Relaxed structures from a DFT study of I on Cu's site in Cu (Fm-3m)

They can include metastable forms and reference structures, such as a clean host or a free molecule. Learned potentials proposed many of the starting structures, and made any amorphous part.

A periodic cell (Cu215I), relaxed in r2SCAN:
216
Lattice="0 10.7276 10.7276 10.7276 0 10.7276 10.7276 10.7276 0" pbc="T T T"
I 0 0 0
Cu 1.886 1.886 0
Cu 3.608 3.608 0
Cu 5.364 5.364 0
Cu 7.119 7.119 0
Cu 8.841 8.841 0
Cu 3.601 1.803 1.803
Cu 1.803 3.601 1.803
Cu 5.371 3.581 1.794
Cu 3.581 5.371 1.794
Cu 7.147 5.356 1.794
Cu 5.356 7.147 1.794
Cu 8.925 7.126 1.803
Cu 7.126 8.925 1.803
Cu 1.886 0 1.886
Cu 0 1.886 1.886
Cu 10.728 8.841 1.886
Cu 8.841 10.728 1.886
Cu 3.608 0 3.608
Cu 1.803 1.803 3.601
Cu 5.371 1.794 3.581
Cu 0 3.608 3.608
Cu 3.585 3.585 3.585
Cu 7.151 3.577 3.577
Cu 1.794 5.371 3.581
Cu 5.364 5.364 3.58
Cu 8.934 5.356 3.581
Cu 7.143 7.143 3.585
Cu 10.728 7.119 3.608
Cu 3.577 7.151 3.577
Cu 5.356 8.934 3.581
Cu 8.925 8.925 3.601
Cu 7.119 10.728 3.608
Cu 10.728 10.728 3.61
Cu 5.364 0 5.364
Cu 3.581 1.794 5.371
Cu 7.147 1.794 5.356
Cu 1.794 3.581 5.371
Cu 5.364 3.58 5.364
Cu 8.934 3.581 5.356
Cu 0 5.364 5.364
Cu 3.58 5.364 5.364
Cu 7.148 5.364 5.364
Cu 10.728 5.364 5.364
Cu 1.794 7.147 5.356
Cu 5.364 7.148 5.364
Cu 8.934 7.147 5.371
Cu 3.581 8.934 5.356
Cu 7.147 8.934 5.371
Cu 10.728 8.933 5.373
Cu 5.364 10.728 5.364
Cu 8.933 10.728 5.373
Cu 12.522 10.728 5.373
Cu 10.728 12.522 5.373
Cu 7.119 0 7.119
Cu 5.356 1.794 7.147
Cu 8.925 1.803 7.126
Cu 7.143 3.585 7.143
Cu 10.728 3.608 7.119
Cu 1.794 5.356 7.147
Cu 5.364 5.364 7.148
Cu 8.934 5.371 7.147
Cu 0 7.119 7.119
Cu 3.585 7.143 7.143
Cu 1.803 8.925 7.126
Cu 5.371 8.934 7.147
Cu 3.608 10.728 7.119
Cu 3.577 3.577 7.151
Cu 7.151 7.151 7.151
Cu 10.728 7.153 7.153
Cu 8.939 8.939 7.154
Cu 12.516 8.939 7.154
Cu 7.153 10.728 7.153
Cu 10.728 10.728 7.152
Cu 14.303 10.728 7.153
Cu 8.939 12.516 7.154
Cu 12.516 12.516 7.154
Cu 10.728 14.303 7.153
Cu 8.841 0 8.841
Cu 10.728 1.886 8.841
Cu 0 8.841 8.841
Cu 1.886 10.728 8.841
Cu 7.126 1.803 8.925
Cu 5.356 3.581 8.934
Cu 8.925 3.601 8.925
Cu 3.581 5.356 8.934
Cu 7.147 5.371 8.934
Cu 10.728 5.373 8.933
Cu 1.803 7.126 8.925
Cu 5.371 7.147 8.934
Cu 8.939 7.154 8.939
Cu 12.516 7.154 8.939
Cu 3.601 8.925 8.925
Cu 7.154 8.939 8.939
Cu 10.728 8.941 8.941
Cu 14.302 8.939 8.939
Cu 5.373 10.728 8.933
Cu 8.941 10.728 8.941
Cu 12.515 10.728 8.941
Cu 16.082 10.728 8.933
Cu 7.154 12.516 8.939
Cu 10.728 12.515 8.941
Cu 14.302 12.516 8.939
Cu 8.939 14.302 8.939
Cu 12.516 14.302 8.939
Cu 10.728 16.082 8.933
Cu 8.841 1.886 10.728
Cu 7.119 3.608 10.728
Cu 10.728 3.61 10.728
Cu 5.364 5.364 10.728
Cu 8.933 5.373 10.728
Cu 12.522 5.373 10.728
Cu 3.608 7.119 10.728
Cu 7.153 7.153 10.728
Cu 10.728 7.152 10.728
Cu 14.303 7.153 10.728
Cu 1.886 8.841 10.728
Cu 5.373 8.933 10.728
Cu 8.941 8.941 10.728
Cu 12.515 8.941 10.728
Cu 16.082 8.933 10.728
Cu 3.61 10.728 10.728
Cu 7.152 10.728 10.728
Cu 10.728 10.728 10.728
Cu 14.303 10.728 10.728
Cu 17.845 10.728 10.728
Cu 5.373 12.522 10.728
Cu 8.941 12.515 10.728
Cu 12.515 12.515 10.728
Cu 16.082 12.522 10.728
Cu 7.153 14.303 10.728
Cu 10.728 14.303 10.728
Cu 14.303 14.303 10.728
Cu 8.933 16.082 10.728
Cu 12.522 16.082 10.728
Cu 10.728 17.845 10.728
Cu 10.728 5.373 12.522
Cu 8.939 7.154 12.516
Cu 12.516 7.154 12.516
Cu 7.154 8.939 12.516
Cu 10.728 8.941 12.515
Cu 14.302 8.939 12.516
Cu 5.373 10.728 12.522
Cu 8.941 10.728 12.515
Cu 12.515 10.728 12.515
Cu 16.082 10.728 12.522
Cu 7.154 12.516 12.516
Cu 10.728 12.515 12.515
Cu 14.302 12.516 12.516
Cu 17.854 12.53 12.53
Cu 8.939 14.302 12.516
Cu 12.516 14.302 12.516
Cu 16.084 14.309 12.522
Cu 19.652 14.329 12.53
Cu 10.728 16.082 12.522
Cu 14.309 16.084 12.522
Cu 17.874 16.099 12.522
Cu 12.53 17.854 12.53
Cu 16.099 17.874 12.522
Cu 14.329 19.652 12.53
Cu 10.728 7.153 14.303
Cu 8.939 8.939 14.302
Cu 12.516 8.939 14.302
Cu 7.153 10.728 14.303
Cu 10.728 10.728 14.303
Cu 14.303 10.728 14.303
Cu 8.939 12.516 14.302
Cu 12.516 12.516 14.302
Cu 16.084 12.522 14.309
Cu 19.652 12.53 14.329
Cu 10.728 14.303 14.303
Cu 14.304 14.304 14.304
Cu 17.87 14.313 14.313
Cu 12.522 16.084 14.309
Cu 16.091 16.091 14.307
Cu 19.661 16.099 14.309
Cu 14.313 17.87 14.313
Cu 17.879 17.879 14.304
Cu 12.53 19.652 14.329
Cu 16.099 19.661 14.309
Cu 10.728 8.933 16.082
Cu 8.933 10.728 16.082
Cu 12.522 10.728 16.082
Cu 10.728 12.522 16.082
Cu 14.309 12.522 16.084
Cu 17.874 12.522 16.099
Cu 12.522 14.309 16.084
Cu 16.091 14.307 16.091
Cu 19.661 14.309 16.099
Cu 14.307 16.091 16.091
Cu 17.875 16.091 16.091
Cu 12.522 17.874 16.099
Cu 16.091 17.875 16.091
Cu 19.661 17.874 16.084
Cu 14.309 19.661 16.099
Cu 17.874 19.661 16.084
Cu 10.728 10.728 17.845
Cu 12.53 12.53 17.854
Cu 16.099 12.522 17.874
Cu 14.313 14.313 17.87
Cu 17.879 14.304 17.879
Cu 12.522 16.099 17.874
Cu 16.091 16.091 17.875
Cu 19.661 16.084 17.874
Cu 14.304 17.879 17.879
Cu 17.87 17.87 17.87
Cu 16.084 19.661 17.874
Cu 19.652 19.652 17.854
Cu 14.329 12.53 19.652
Cu 12.53 14.329 19.652
Cu 16.099 14.309 19.661
Cu 14.309 16.099 19.661
Cu 17.874 16.084 19.661
Cu 16.084 17.874 19.661
Cu 19.652 17.854 19.652
Cu 17.854 19.652 19.652
